Relaxed surfaces of TiSi (Pnma)

Miller indices refer to the conventional cell with roughly a = 6.5 Å, b = 3.6 Å, c = 5.0 Å. A slab's termination, or an adsorbate's site, needn't be the most stable one. Unless it was free, the lattice is the bulk crystal's, which may come from another functional.

A (110) slab (12 Si and 12 Ti atoms), relaxed in RPBE:
24
Lattice="5.0411 0 0 0 7.54 0 0 0 23.8446" pbc="T T F"
Ti 4.503 3.318 7.656
Si 1.985 4.159 7.701
Si 4.3 0.84 7.92
Ti 1.892 1.65 8.584
Ti 3.157 6.228 9.017
Si 0.696 6.95 9.172
Si 3.203 3.765 9.73
Ti 0.63 4.512 10.066
Ti 4.394 1.588 10.536
Si 1.767 2.36 11.02
Si 4.344 6.649 11.248
Ti 1.88 7.385 11.637
Ti 3.161 4.516 12.207
Si 0.697 5.252 12.597
Si 3.274 2 12.824
Ti 0.647 2.772 13.309
Ti 4.411 7.389 13.779
Si 1.838 0.595 14.114
Si 4.345 4.95 14.672
Ti 1.884 5.673 14.827
Ti 3.149 2.711 15.261
Si 0.742 3.52 15.925
Si 3.056 0.202 16.144
Ti 0.538 1.043 16.189

A (110) slab with H added as an adsorbate (1 H, 24 Si and 24 Ti atoms), relaxed in RPBE with the first 24 atoms held:
49
Lattice="5.0411 7.54 0 -5.0411 7.54 0 0 0 23.8446" pbc="T T F"
Ti -0.538 3.318 6.406
Ti -0.538 10.858 6.406
Si 1.985 4.159 6.451
Si 1.985 11.699 6.451
Si -0.742 8.38 6.67
Si 4.3 8.38 6.67
Ti -3.149 9.19 7.334
Ti 1.892 9.19 7.334
Ti -1.884 6.228 7.767
Ti 3.157 6.228 7.767
Si -4.345 6.95 7.922
Si 0.696 6.95 7.922
Si -1.838 3.765 8.48
Si -1.838 11.305 8.48
Ti 0.63 4.512 8.816
Ti 0.63 12.052 8.816
Ti -0.647 1.588 9.286
Ti -0.647 9.128 9.286
Si -3.274 9.9 9.77
Si 1.767 9.9 9.77
Si -0.697 6.649 9.998
Si 4.344 6.649 9.998
Ti -3.161 7.385 10.387
Ti 1.88 7.385 10.387
Ti -1.875 4.513 10.963
Ti -1.879 12.051 10.964
Si 0.695 5.257 11.357
Si 0.7 12.793 11.355
Si -1.763 9.538 11.573
Si 3.273 9.534 11.576
Ti 0.643 2.775 12.055
Ti 0.651 10.311 12.059
Ti -0.642 7.39 12.532
Ti 4.4 7.376 12.527
Si -3.213 8.135 12.838
Si 1.831 8.138 12.876
Si -0.696 4.966 13.442
Si -0.692 12.474 13.431
Ti -3.151 5.692 13.6
Ti 1.893 5.676 13.592
Ti -1.887 10.21 14.015
Ti 3.173 10.258 14.009
Si 0.748 3.507 14.669
Si 0.751 11.039 14.67
Ti 0.606 1.014 14.934
Si -1.912 7.722 14.938
Si 3.071 7.76 14.893
Ti 0.54 8.537 14.997
H -0.664 7.461 16.041

A (110) slab with H added as an adsorbate (1 H, 24 Si and 24 Ti atoms), relaxed in RPBE with the first 24 atoms held:
49
Lattice="5.0411 7.54 0 -5.0411 7.54 0 0 0 23.8446" pbc="T T F"
Ti -0.538 3.318 6.406
Ti -0.538 10.858 6.406
Si 1.985 4.159 6.451
Si 1.985 11.699 6.451
Si -0.742 8.38 6.67
Si 4.3 8.38 6.67
Ti -3.149 9.19 7.334
Ti 1.892 9.19 7.334
Ti -1.884 6.228 7.767
Ti 3.157 6.228 7.767
Si -4.345 6.95 7.922
Si 0.696 6.95 7.922
Si -1.838 3.765 8.48
Si -1.838 11.305 8.48
Ti 0.63 4.512 8.816
Ti 0.63 12.052 8.816
Ti -0.647 1.588 9.286
Ti -0.647 9.128 9.286
Si -3.274 9.9 9.77
Si 1.767 9.9 9.77
Si -0.697 6.649 9.998
Si 4.344 6.649 9.998
Ti -3.161 7.385 10.387
Ti 1.88 7.385 10.387
Ti -1.881 4.521 10.95
Ti -1.884 12.061 10.964
Si 0.686 12.784 11.35
Si 0.7 5.269 11.384
Si -1.77 9.549 11.579
Si 3.285 9.55 11.57
Ti 0.654 2.778 12.067
Ti 0.639 10.304 12.052
Ti -0.633 7.398 12.501
Ti 4.427 7.396 12.513
Si 1.854 8.146 12.843
Si -3.198 8.128 12.861
Si -0.737 4.948 13.402
Si -0.727 12.491 13.456
Ti -3.184 5.659 13.58
Ti 1.801 5.749 13.731
Ti -1.91 10.23 14.024
Ti 3.147 10.266 14.007
Si 0.707 3.527 14.684
Si 0.71 10.988 14.651
Ti 0.577 1.052 14.947
Si -1.966 7.696 14.876
Si 3.163 7.79 14.855
Ti 0.6 8.42 14.965
H 0.778 6.526 15.129

A (110) slab with H added as an adsorbate (1 H, 24 Si and 24 Ti atoms), relaxed in RPBE with the first 24 atoms held:
49
Lattice="5.0411 7.54 0 -5.0411 7.54 0 0 0 23.8446" pbc="T T F"
Ti -0.538 3.318 6.406
Ti -0.538 10.858 6.406
Si 1.985 4.159 6.451
Si 1.985 11.699 6.451
Si -0.742 8.38 6.67
Si 4.3 8.38 6.67
Ti -3.149 9.19 7.334
Ti 1.892 9.19 7.334
Ti -1.884 6.228 7.767
Ti 3.157 6.228 7.767
Si -4.345 6.95 7.922
Si 0.696 6.95 7.922
Si -1.838 3.765 8.48
Si -1.838 11.305 8.48
Ti 0.63 4.512 8.816
Ti 0.63 12.052 8.816
Ti -0.647 1.588 9.286
Ti -0.647 9.128 9.286
Si -3.274 9.9 9.77
Si 1.767 9.9 9.77
Si -0.697 6.649 9.998
Si 4.344 6.649 9.998
Ti -3.161 7.385 10.387
Ti 1.88 7.385 10.387
Ti -1.892 12.062 10.941
Ti -1.883 4.513 10.965
Si 0.695 12.787 11.345
Si 0.686 5.251 11.352
Si 3.279 9.522 11.581
Si -1.747 9.563 11.563
Ti 0.642 2.775 12.057
Ti 0.657 10.311 12.065
Ti -0.624 7.394 12.521
Ti 4.432 7.353 12.6
Si -3.155 8.176 12.831
Si 1.839 8.128 12.869
Si -0.714 4.963 13.437
Si -0.743 12.414 13.37
Ti -3.2 5.706 13.58
Ti 1.877 5.664 13.578
Ti -1.902 10.244 14.021
Ti 3.132 10.258 14.014
H 0.281 14.303 14.233
Si 0.726 3.511 14.672
Si 0.721 11.078 14.689
Ti 0.548 1.015 14.91
Si -1.974 7.732 14.88
Si 3.01 7.759 14.92
Ti 0.517 8.599 14.93
